Relaxed structures from a DFT study of Co(tmeda)Cl adsorbed on Co/Si-terminated CoSi(100)

They can include metastable forms and reference structures, such as a clean host or a free molecule. Learned potentials proposed many of the starting structures, and made any amorphous part.

A slab (C6ClCo65H16N2Si64), relaxed in rev-vdW-DF2 with the first 64 atoms held:
154
Lattice="12.4992 0 0 0 12.4992 0 0 0 25" pbc="T T F"
Co 0 2.219 6
Co 6.25 2.219 6
Co 3.125 5.344 6
Co 9.374 5.344 6
Co 0 8.469 6
Co 6.25 8.469 6
Co 3.125 11.594 6
Co 9.374 11.594 6
Si 0.983 0 6.055
Si 7.232 0 6.055
Si 4.107 3.125 6.055
Si 10.357 3.125 6.055
Si 0.983 6.25 6.055
Si 7.232 6.25 6.055
Si 4.107 9.374 6.055
Si 10.357 9.374 6.055
Si 4.687 0.58 6.874
Si 10.937 0.58 6.874
Co 2.468 1.562 6.929
Co 8.718 1.562 6.929
Si 1.562 3.704 6.874
Si 7.812 3.704 6.874
Co 5.593 4.687 6.929
Co 11.842 4.687 6.929
Si 4.687 6.829 6.874
Si 10.937 6.829 6.874
Co 2.468 7.812 6.929
Co 8.718 7.812 6.929
Si 1.562 9.954 6.874
Si 7.812 9.954 6.874
Co 5.593 10.937 6.929
Co 11.842 10.937 6.929
Co 4.687 2.468 8.21
Co 10.937 2.468 8.21
Co 1.562 5.593 8.21
Co 7.812 5.593 8.21
Co 4.687 8.718 8.21
Co 10.937 8.718 8.21
Co 1.562 11.842 8.21
Co 7.812 11.842 8.21
Si 0.58 1.562 8.264
Si 6.829 1.562 8.264
Si 3.704 4.687 8.264
Si 9.954 4.687 8.264
Si 0.58 7.812 8.264
Si 6.829 7.812 8.264
Si 3.704 10.937 8.264
Si 9.954 10.937 8.264
Co 5.344 0 9.139
Co 11.594 0 9.139
Si 3.125 0.983 9.084
Si 9.374 0.983 9.084
Co 2.219 3.125 9.139
Co 8.469 3.125 9.139
Si 0 4.107 9.084
Si 6.25 4.107 9.084
Co 5.344 6.25 9.139
Co 11.594 6.25 9.139
Si 3.125 7.232 9.084
Si 9.374 7.232 9.084
Co 2.219 9.374 9.139
Co 8.469 9.374 9.139
Si 0 10.357 9.084
Si 6.25 10.357 9.084
Co 0.023 2.217 10.443
Co 6.264 2.212 10.422
Co 3.127 5.334 10.426
Co 9.384 5.341 10.428
Co 0.011 8.477 10.425
Co 6.258 8.464 10.424
Co 3.149 11.592 10.416
Co 9.391 11.595 10.425
Si 0.992 0 10.48
Si 4.109 3.118 10.484
Si 10.367 3.125 10.498
Si 0.98 6.246 10.488
Si 7.23 6.251 10.492
Si 4.11 9.37 10.491
Si 10.359 9.385 10.494
Si 7.236 12.498 10.49
Si 4.704 0.566 11.296
Si 10.962 0.572 11.322
Co 2.481 1.543 11.319
Co 8.734 1.546 11.297
Si 1.556 3.684 11.349
Si 7.812 3.7 11.298
Co 5.605 4.658 11.302
Co 11.857 4.668 11.326
Si 4.687 6.815 11.299
Si 10.933 6.839 11.288
Co 2.48 7.782 11.306
Co 8.728 7.794 11.304
Si 1.581 9.943 11.29
Si 7.815 9.946 11.3
Co 5.615 10.905 11.309
Co 11.855 10.943 11.335
Co 4.734 2.479 12.599
Co 10.975 2.455 12.629
Co 1.591 5.615 12.608
Co 7.848 5.618 12.611
Co 4.729 8.726 12.609
Co 10.979 8.761 12.617
Co 1.627 11.851 12.584
Co 7.864 11.868 12.612
Si 0.627 1.495 12.847
Si 6.856 1.558 12.845
Si 3.708 4.657 12.781
Si 9.977 4.681 12.808
Si 3.749 10.912 12.844
Si 9.983 10.92 12.83
Si 0.616 7.804 12.852
Si 6.85 7.788 12.852
Si 3.24 0.905 13.448
Si 9.432 0.948 13.419
Co 8.46 3.083 13.405
Co 5.314 6.184 13.405
Co 11.561 6.261 13.384
Co 2.227 9.325 13.397
Co 8.452 9.332 13.406
Co 5.352 12.444 13.401
Co 2.231 3.04 13.497
Si 6.339 4.069 13.468
Si 3.205 7.184 13.474
Si 9.451 7.215 13.459
Si 0.12 10.296 13.453
Si 6.346 10.317 13.473
Co 11.582 12.399 13.542
Si 0.04 4.189 13.554
Co 0.034 2.447 14.872
H 3.115 3.119 15.206
H 9.129 2.823 15.642
H 10.097 4.896 15.556
Cl 11.915 0.23 15.726
H 2.148 4.6 15.679
C 2.529 3.629 16.016
H 2.469 0.942 16.111
H 11.68 5.269 16.256
C 10.759 4.692 16.406
C 9.719 2.565 16.541
N 1.424 2.757 16.455
N 11.028 3.24 16.468
H 9.857 1.478 16.575
H 3.268 3.787 16.829
C 2.023 1.49 16.951
H 10.258 5.033 17.334
H 1.255 0.854 17.4
H 9.156 2.904 17.433
H 0.716 4.512 17.375
C 0.712 3.432 17.575
H 2.804 1.722 17.698
C 11.792 2.927 17.695
H 11.777 1.836 17.832
H 1.263 3.273 18.52
H 11.304 3.386 18.579

A slab (C6ClCo65H16N2Si64, net moment 1.1 μB), relaxed in rev-vdW-DF2 with the first 64 atoms held:
154
Lattice="12.4992 0 0 0 12.4992 0 0 0 25" pbc="T T F"
Co 0 2.219 6
Co 6.25 2.219 6
Co 3.125 5.344 6
Co 9.374 5.344 6
Co 0 8.469 6
Co 6.25 8.469 6
Co 3.125 11.594 6
Co 9.374 11.594 6
Si 0.983 0 6.055
Si 7.232 0 6.055
Si 4.107 3.125 6.055
Si 10.357 3.125 6.055
Si 0.983 6.25 6.055
Si 7.232 6.25 6.055
Si 4.107 9.374 6.055
Si 10.357 9.374 6.055
Si 4.687 0.58 6.874
Si 10.937 0.58 6.874
Co 2.468 1.562 6.929
Co 8.718 1.562 6.929
Si 1.562 3.704 6.874
Si 7.812 3.704 6.874
Co 5.593 4.687 6.929
Co 11.842 4.687 6.929
Si 4.687 6.829 6.874
Si 10.937 6.829 6.874
Co 2.468 7.812 6.929
Co 8.718 7.812 6.929
Si 1.562 9.954 6.874
Si 7.812 9.954 6.874
Co 5.593 10.937 6.929
Co 11.842 10.937 6.929
Co 4.687 2.468 8.21
Co 10.937 2.468 8.21
Co 1.562 5.593 8.21
Co 7.812 5.593 8.21
Co 4.687 8.718 8.21
Co 10.937 8.718 8.21
Co 1.562 11.842 8.21
Co 7.812 11.842 8.21
Si 0.58 1.562 8.264
Si 6.829 1.562 8.264
Si 3.704 4.687 8.264
Si 9.954 4.687 8.264
Si 0.58 7.812 8.264
Si 6.829 7.812 8.264
Si 3.704 10.937 8.264
Si 9.954 10.937 8.264
Co 5.344 0 9.139
Co 11.594 0 9.139
Si 3.125 0.983 9.084
Si 9.374 0.983 9.084
Co 2.219 3.125 9.139
Co 8.469 3.125 9.139
Si 0 4.107 9.084
Si 6.25 4.107 9.084
Co 5.344 6.25 9.139
Co 11.594 6.25 9.139
Si 3.125 7.232 9.084
Si 9.374 7.232 9.084
Co 2.219 9.374 9.139
Co 8.469 9.374 9.139
Si 0 10.357 9.084
Si 6.25 10.357 9.084
Co 0.021 2.215 10.443
Co 6.262 2.213 10.423
Co 3.128 5.334 10.426
Co 9.384 5.341 10.428
Co 0.011 8.477 10.426
Co 6.259 8.464 10.424
Co 3.148 11.59 10.415
Co 9.39 11.595 10.426
Si 7.235 0 10.49
Si 4.108 3.119 10.485
Si 10.366 3.125 10.498
Si 0.981 6.247 10.49
Si 7.23 6.251 10.492
Si 4.11 9.37 10.492
Si 10.359 9.385 10.495
Si 0.992 12.496 10.478
Si 4.702 0.567 11.296
Si 10.958 0.573 11.323
Co 2.484 1.541 11.314
Co 8.733 1.546 11.298
Si 1.557 3.686 11.34
Si 7.811 3.7 11.299
Co 5.605 4.658 11.305
Co 11.857 4.668 11.323
Si 4.687 6.815 11.3
Si 10.933 6.839 11.289
Co 2.482 7.781 11.307
Co 8.728 7.795 11.305
Si 1.581 9.941 11.292
Si 7.814 9.947 11.3
Co 5.615 10.907 11.31
Co 11.855 10.944 11.338
Co 4.727 2.481 12.603
Co 10.981 2.464 12.628
Co 1.595 5.611 12.611
Co 7.847 5.619 12.611
Co 4.73 8.728 12.609
Co 10.98 8.76 12.618
Co 1.626 11.849 12.583
Co 7.863 11.869 12.612
Si 0.623 1.493 12.817
Si 6.854 1.559 12.846
Si 3.71 4.656 12.79
Si 9.975 4.682 12.81
Si 6.85 7.79 12.85
Si 3.748 10.912 12.843
Si 9.983 10.921 12.831
Si 0.617 7.802 12.852
Si 3.233 0.907 13.448
Si 9.431 0.951 13.421
Co 8.461 3.084 13.409
Co 5.316 6.186 13.406
Co 11.561 6.257 13.385
Co 2.227 9.323 13.398
Co 8.451 9.334 13.407
Co 5.348 12.446 13.402
Co 2.205 3.042 13.492
Si 6.338 4.07 13.472
Si 0.04 4.183 13.538
Si 3.209 7.186 13.477
Si 9.45 7.216 13.459
Si 0.121 10.296 13.456
Si 6.344 10.32 13.475
Co 11.585 12.403 13.542
Co 0.1 2.445 14.905
H 3.191 3.157 15.298
H 9.221 2.98 15.612
H 10.282 5.02 15.585
Cl 11.903 0.275 15.728
H 2.228 4.612 15.786
H 2.544 0.953 16.133
C 2.61 3.64 16.118
H 11.872 5.3 16.311
C 10.92 4.771 16.442
C 9.774 2.694 16.526
N 1.497 2.757 16.52
N 11.114 3.307 16.491
H 9.859 1.602 16.561
C 2.082 1.472 16.983
H 3.326 3.789 16.952
H 1.301 0.824 17.393
H 9.203 3.057 17.404
H 10.425 5.128 17.367
H 0.818 4.489 17.504
C 11.839 2.939 17.725
C 0.777 3.401 17.653
H 2.849 1.672 17.753
H 11.786 1.846 17.835
H 1.301 3.186 18.602
H 11.347 3.393 18.61

A slab (C6ClCo65H16N2Si64, net moment 1.1 μB), relaxed in rev-vdW-DF2 with the first 64 atoms held:
154
Lattice="12.4992 0 0 0 12.4992 0 0 0 25" pbc="T T F"
Co 0 2.219 6
Co 6.25 2.219 6
Co 3.125 5.344 6
Co 9.374 5.344 6
Co 0 8.469 6
Co 6.25 8.469 6
Co 3.125 11.594 6
Co 9.374 11.594 6
Si 0.983 0 6.055
Si 7.232 0 6.055
Si 4.107 3.125 6.055
Si 10.357 3.125 6.055
Si 0.983 6.25 6.055
Si 7.232 6.25 6.055
Si 4.107 9.374 6.055
Si 10.357 9.374 6.055
Si 4.687 0.58 6.874
Si 10.937 0.58 6.874
Co 2.468 1.562 6.929
Co 8.718 1.562 6.929
Si 1.562 3.704 6.874
Si 7.812 3.704 6.874
Co 5.593 4.687 6.929
Co 11.842 4.687 6.929
Si 4.687 6.829 6.874
Si 10.937 6.829 6.874
Co 2.468 7.812 6.929
Co 8.718 7.812 6.929
Si 1.562 9.954 6.874
Si 7.812 9.954 6.874
Co 5.593 10.937 6.929
Co 11.842 10.937 6.929
Co 4.687 2.468 8.21
Co 10.937 2.468 8.21
Co 1.562 5.593 8.21
Co 7.812 5.593 8.21
Co 4.687 8.718 8.21
Co 10.937 8.718 8.21
Co 1.562 11.842 8.21
Co 7.812 11.842 8.21
Si 0.58 1.562 8.264
Si 6.829 1.562 8.264
Si 3.704 4.687 8.264
Si 9.954 4.687 8.264
Si 0.58 7.812 8.264
Si 6.829 7.812 8.264
Si 3.704 10.937 8.264
Si 9.954 10.937 8.264
Co 5.344 0 9.139
Co 11.594 0 9.139
Si 3.125 0.983 9.084
Si 9.374 0.983 9.084
Co 2.219 3.125 9.139
Co 8.469 3.125 9.139
Si 0 4.107 9.084
Si 6.25 4.107 9.084
Co 5.344 6.25 9.139
Co 11.594 6.25 9.139
Si 3.125 7.232 9.084
Si 9.374 7.232 9.084
Co 2.219 9.374 9.139
Co 8.469 9.374 9.139
Si 0 10.357 9.084
Si 6.25 10.357 9.084
Co 0.016 2.23 10.43
Co 6.266 2.212 10.423
Co 3.143 5.341 10.422
Co 9.392 5.344 10.425
Co 0.017 8.466 10.434
Co 6.258 8.463 10.423
Co 3.134 11.585 10.425
Co 9.383 11.594 10.425
Si 0.984 0.002 10.491
Si 4.115 3.117 10.486
Si 10.362 3.132 10.498
Si 7.235 6.247 10.492
Si 0.99 6.251 10.494
Si 4.104 9.362 10.5
Si 10.357 9.379 10.476
Si 7.23 12.497 10.495
Si 4.693 0.562 11.301
Si 10.94 0.581 11.302
Co 2.484 1.537 11.314
Co 8.735 1.537 11.312
Si 1.575 3.701 11.303
Si 7.828 3.694 11.299
Co 5.633 4.656 11.298
Co 11.852 4.693 11.342
Si 4.691 6.818 11.302
Si 10.95 6.816 11.329
Co 2.484 7.788 11.332
Co 8.725 7.793 11.297
Si 1.573 9.945 11.311
Si 7.81 9.947 11.3
Co 5.605 10.901 11.314
Co 11.848 10.927 11.294
Co 4.741 2.48 12.6
Co 10.987 2.492 12.618
Co 1.633 5.608 12.61
Co 7.884 5.62 12.619
Co 4.715 8.712 12.624
Co 10.96 8.744 12.583
Co 1.597 11.859 12.61
Co 7.852 11.862 12.613
Si 3.749 4.671 12.762
Si 10.003 4.675 12.846
Si 0.577 7.806 12.807
Si 6.849 7.804 12.847
Si 3.713 10.894 12.818
Si 9.979 10.931 12.846
Si 0.623 1.542 12.862
Si 6.861 1.538 12.85
Co 2.236 3.075 13.416
Co 8.469 3.081 13.403
Co 5.36 6.181 13.393
Si 9.437 7.225 13.439
Co 8.459 9.334 13.408
Si 0.043 10.339 13.445
Co 5.324 12.435 13.406
Co 11.579 12.462 13.409
Si 3.222 0.939 13.476
Si 9.468 0.951 13.476
Si 0.119 4.042 13.459
Si 6.36 4.062 13.461
Co 2.156 9.323 13.469
Si 6.336 10.31 13.477
Co 11.609 6.162 13.56
Si 3.241 7.147 13.565
Co 1.41 7.159 14.883
H 2.795 3.702 15.379
H 2.971 9.882 15.517
H 4.076 4.942 15.561
Cl 11.766 6.617 15.735
H 0.707 10.103 16.034
C 3.26 4.424 16.087
H 3.956 8.536 16.131
C 3.105 9.185 16.365
H 0.685 3.971 16.452
N 2.252 5.375 16.546
N 1.86 8.401 16.548
C 0.776 9.373 16.849
H 3.678 3.832 16.928
H 12.318 8.849 16.942
H 3.844 6.63 17.055
C 1.186 4.601 17.201
H 3.321 9.78 17.274
C 2.879 6.318 17.485
H 0.431 5.255 17.646
C 1.999 7.522 17.741
H 1.008 9.908 17.789
H 1.617 3.948 17.987
H 0.988 7.2 18.028
H 3.102 5.818 18.452
H 2.408 8.117 18.581

A slab (C6ClCo65H16N2Si64, net moment 1.3 μB), relaxed in rev-vdW-DF2 with the first 64 atoms held:
154
Lattice="12.4992 0 0 0 12.4992 0 0 0 25" pbc="T T F"
Co 0 2.219 6
Co 6.25 2.219 6
Co 3.125 5.344 6
Co 9.374 5.344 6
Co 0 8.469 6
Co 6.25 8.469 6
Co 3.125 11.594 6
Co 9.374 11.594 6
Si 0.983 0 6.055
Si 7.232 0 6.055
Si 4.107 3.125 6.055
Si 10.357 3.125 6.055
Si 0.983 6.25 6.055
Si 7.232 6.25 6.055
Si 4.107 9.374 6.055
Si 10.357 9.374 6.055
Si 4.687 0.58 6.874
Si 10.937 0.58 6.874
Co 2.468 1.562 6.929
Co 8.718 1.562 6.929
Si 1.562 3.704 6.874
Si 7.812 3.704 6.874
Co 5.593 4.687 6.929
Co 11.842 4.687 6.929
Si 4.687 6.829 6.874
Si 10.937 6.829 6.874
Co 2.468 7.812 6.929
Co 8.718 7.812 6.929
Si 1.562 9.954 6.874
Si 7.812 9.954 6.874
Co 5.593 10.937 6.929
Co 11.842 10.937 6.929
Co 4.687 2.468 8.21
Co 10.937 2.468 8.21
Co 1.562 5.593 8.21
Co 7.812 5.593 8.21
Co 4.687 8.718 8.21
Co 10.937 8.718 8.21
Co 1.562 11.842 8.21
Co 7.812 11.842 8.21
Si 0.58 1.562 8.264
Si 6.829 1.562 8.264
Si 3.704 4.687 8.264
Si 9.954 4.687 8.264
Si 0.58 7.812 8.264
Si 6.829 7.812 8.264
Si 3.704 10.937 8.264
Si 9.954 10.937 8.264
Co 5.344 0 9.139
Co 11.594 0 9.139
Si 3.125 0.983 9.084
Si 9.374 0.983 9.084
Co 2.219 3.125 9.139
Co 8.469 3.125 9.139
Si 0 4.107 9.084
Si 6.25 4.107 9.084
Co 5.344 6.25 9.139
Co 11.594 6.25 9.139
Si 3.125 7.232 9.084
Si 9.374 7.232 9.084
Co 2.219 9.374 9.139
Co 8.469 9.374 9.139
Si 0 10.357 9.084
Si 6.25 10.357 9.084
Co 0.017 2.219 10.425
Co 6.269 2.218 10.427
Co 3.141 5.339 10.435
Co 9.385 5.337 10.422
Co 0.009 8.469 10.424
Co 6.258 8.46 10.424
Co 3.142 11.604 10.429
Co 9.387 11.588 10.425
Si 0.986 0.006 10.494
Si 4.116 3.128 10.496
Si 10.36 3.123 10.493
Si 7.231 6.239 10.496
Si 0.982 6.251 10.479
Si 4.107 9.376 10.487
Si 10.355 9.373 10.495
Si 7.238 12.493 10.492
Si 4.707 0.579 11.298
Si 10.951 0.569 11.298
Co 8.752 1.532 11.306
Co 2.478 1.568 11.333
Si 1.577 3.69 11.332
Si 7.82 3.697 11.298
Co 5.606 4.673 11.335
Co 11.854 4.667 11.301
Si 4.692 6.819 11.313
Si 10.937 6.822 11.3
Co 2.471 7.8 11.294
Co 8.733 7.778 11.31
Si 7.816 9.938 11.301
Si 1.564 9.953 11.302
Co 5.609 10.907 11.31
Co 11.858 10.912 11.313
Co 4.758 2.488 12.618
Co 11.01 2.495 12.618
Co 1.589 5.616 12.59
Co 7.848 5.597 12.621
Co 4.718 8.727 12.603
Co 10.976 8.737 12.613
Co 1.605 11.865 12.611
Co 7.86 11.853 12.611
Si 0.626 1.548 12.839
Si 6.872 1.54 12.808
Si 3.706 4.674 12.821
Si 9.982 4.684 12.849
Si 0.604 7.808 12.845
Si 6.839 7.774 12.799
Si 3.743 10.911 12.849
Si 9.984 10.91 12.851
Si 3.234 0.903 13.429
Co 8.492 3.063 13.383
Si 0.069 4.1 13.449
Co 11.587 6.211 13.408
Si 3.154 7.218 13.447
Co 2.203 9.339 13.412
Co 8.446 9.309 13.406
Co 5.35 12.443 13.403
Co 11.593 12.454 13.402
Si 9.489 0.934 13.458
Si 6.377 4.037 13.528
Co 5.277 6.203 13.497
Si 9.464 7.189 13.479
Si 0.091 10.324 13.478
Si 6.341 10.307 13.476
Co 2.241 3.022 13.558
Co 4.63 4.101 14.938
H 5.396 7.207 15.351
H 5.309 0.739 15.607
H 7.313 1.874 15.6
Cl 2.499 3.35 15.755
H 6.835 6.223 15.825
H 3.172 6.549 16.125
C 5.867 6.613 16.163
H 7.525 3.471 16.334
C 5.002 1.271 16.527
C 7.035 2.498 16.459
N 5.565 2.631 16.507
N 4.97 5.502 16.548
H 3.907 1.317 16.558
C 3.678 6.09 16.985
H 6.025 7.309 17.012
H 5.381 0.703 17.399
H 7.411 2.013 17.383
H 3.024 5.311 17.389
H 6.683 4.85 17.582
C 5.164 3.334 17.744
C 5.593 4.783 17.695
H 4.072 3.251 17.84
H 3.864 6.862 17.754
H 5.621 2.845 18.629
H 5.336 5.293 18.641

A slab (C6ClCo65H16N2Si64), relaxed in rev-vdW-DF2 with the first 64 atoms held:
154
Lattice="12.4992 0 0 0 12.4992 0 0 0 25" pbc="T T F"
Co 0 2.219 6
Co 6.25 2.219 6
Co 3.125 5.344 6
Co 9.374 5.344 6
Co 0 8.469 6
Co 6.25 8.469 6
Co 3.125 11.594 6
Co 9.374 11.594 6
Si 0.983 0 6.055
Si 7.232 0 6.055
Si 4.107 3.125 6.055
Si 10.357 3.125 6.055
Si 0.983 6.25 6.055
Si 7.232 6.25 6.055
Si 4.107 9.374 6.055
Si 10.357 9.374 6.055
Si 4.687 0.58 6.874
Si 10.937 0.58 6.874
Co 2.468 1.562 6.929
Co 8.718 1.562 6.929
Si 1.562 3.704 6.874
Si 7.812 3.704 6.874
Co 5.593 4.687 6.929
Co 11.842 4.687 6.929
Si 4.687 6.829 6.874
Si 10.937 6.829 6.874
Co 2.468 7.812 6.929
Co 8.718 7.812 6.929
Si 1.562 9.954 6.874
Si 7.812 9.954 6.874
Co 5.593 10.937 6.929
Co 11.842 10.937 6.929
Co 4.687 2.468 8.21
Co 10.937 2.468 8.21
Co 1.562 5.593 8.21
Co 7.812 5.593 8.21
Co 4.687 8.718 8.21
Co 10.937 8.718 8.21
Co 1.562 11.842 8.21
Co 7.812 11.842 8.21
Si 0.58 1.562 8.264
Si 6.829 1.562 8.264
Si 3.704 4.687 8.264
Si 9.954 4.687 8.264
Si 0.58 7.812 8.264
Si 6.829 7.812 8.264
Si 3.704 10.937 8.264
Si 9.954 10.937 8.264
Co 5.344 0 9.139
Co 11.594 0 9.139
Si 3.125 0.983 9.084
Si 9.374 0.983 9.084
Co 2.219 3.125 9.139
Co 8.469 3.125 9.139
Si 0 4.107 9.084
Si 6.25 4.107 9.084
Co 5.344 6.25 9.139
Co 11.594 6.25 9.139
Si 3.125 7.232 9.084
Si 9.374 7.232 9.084
Co 2.219 9.374 9.139
Co 8.469 9.374 9.139
Si 0 10.357 9.084
Si 6.25 10.357 9.084
Co 0.005 2.211 10.421
Co 6.257 2.214 10.429
Co 3.142 5.348 10.424
Co 9.39 5.342 10.421
Co 0.019 8.463 10.422
Co 6.275 8.481 10.442
Co 3.139 11.594 10.431
Co 9.382 11.584 10.428
Si 4.109 3.134 10.485
Si 10.355 3.117 10.491
Si 0.989 6.25 10.488
Si 7.24 6.242 10.485
Si 4.117 9.385 10.504
Si 10.362 9.374 10.483
Si 0.979 12.495 10.489
Si 7.234 12.497 10.481
Si 4.696 0.584 11.33
Si 10.937 0.562 11.301
Co 2.47 1.545 11.286
Co 8.727 1.532 11.306
Si 1.562 3.697 11.292
Si 7.812 3.689 11.301
Co 11.861 4.646 11.305
Co 5.605 4.676 11.314
Si 4.705 6.829 11.301
Si 10.965 6.805 11.29
Co 2.492 7.795 11.302
Co 8.741 7.793 11.327
Si 1.565 9.949 11.298
Si 7.833 9.938 11.349
Co 11.856 10.909 11.305
Co 5.59 10.958 11.354
Co 4.717 2.508 12.607
Co 10.973 2.471 12.611
Co 1.609 5.61 12.601
Co 7.869 5.594 12.607
Co 4.728 8.723 12.634
Co 10.992 8.717 12.586
Co 1.602 11.868 12.613
Co 7.837 11.865 12.6
Si 6.823 1.53 12.812
Si 9.993 4.637 12.845
Si 6.882 7.743 12.793
Si 0.613 7.794 12.843
Si 3.721 10.937 12.843
Si 9.964 10.895 12.842
Si 0.597 1.545 12.857
Si 3.746 4.685 12.862
Si 3.165 0.981 13.406
Co 2.207 3.09 13.395
Co 8.443 3.06 13.402
Co 5.329 6.231 13.443
Co 11.613 6.173 13.393
Si 9.524 7.116 13.439
Si 3.2 7.187 13.431
Co 2.203 9.331 13.404
Co 11.567 12.436 13.406
Si 9.453 0.923 13.464
Si 0.1 4.055 13.471
Si 6.332 4.087 13.475
Co 8.55 9.22 13.508
Si 0.084 10.316 13.466
Si 6.277 10.427 13.49
Co 5.279 12.476 13.62
Co 6.476 8.707 14.781
H 4.078 10.398 15.536
H 6.143 2.118 15.669
Cl 8.434 9.21 15.742
N 5.329 0.169 15.829
H 7.351 0.807 15.777
H 3.4 8.19 15.763
H 3.843 1.668 15.996
H 6.659 11.071 16.132
H 3.227 0.001 16.152
C 6.382 1.161 16.15
C 4.059 0.672 16.404
H 4.483 6.958 16.471
N 5.239 8.941 16.497
C 4.652 10.314 16.474
C 4.11 7.986 16.576
C 5.705 11.418 16.552
H 6.442 1.31 17.246
H 3.938 10.399 17.317
H 4.147 0.747 17.506
H 3.585 8.096 17.544
H 5.885 11.69 17.613
C 6.031 8.756 17.741
H 6.434 7.735 17.759
H 6.869 9.457 17.778
H 5.381 8.905 18.623
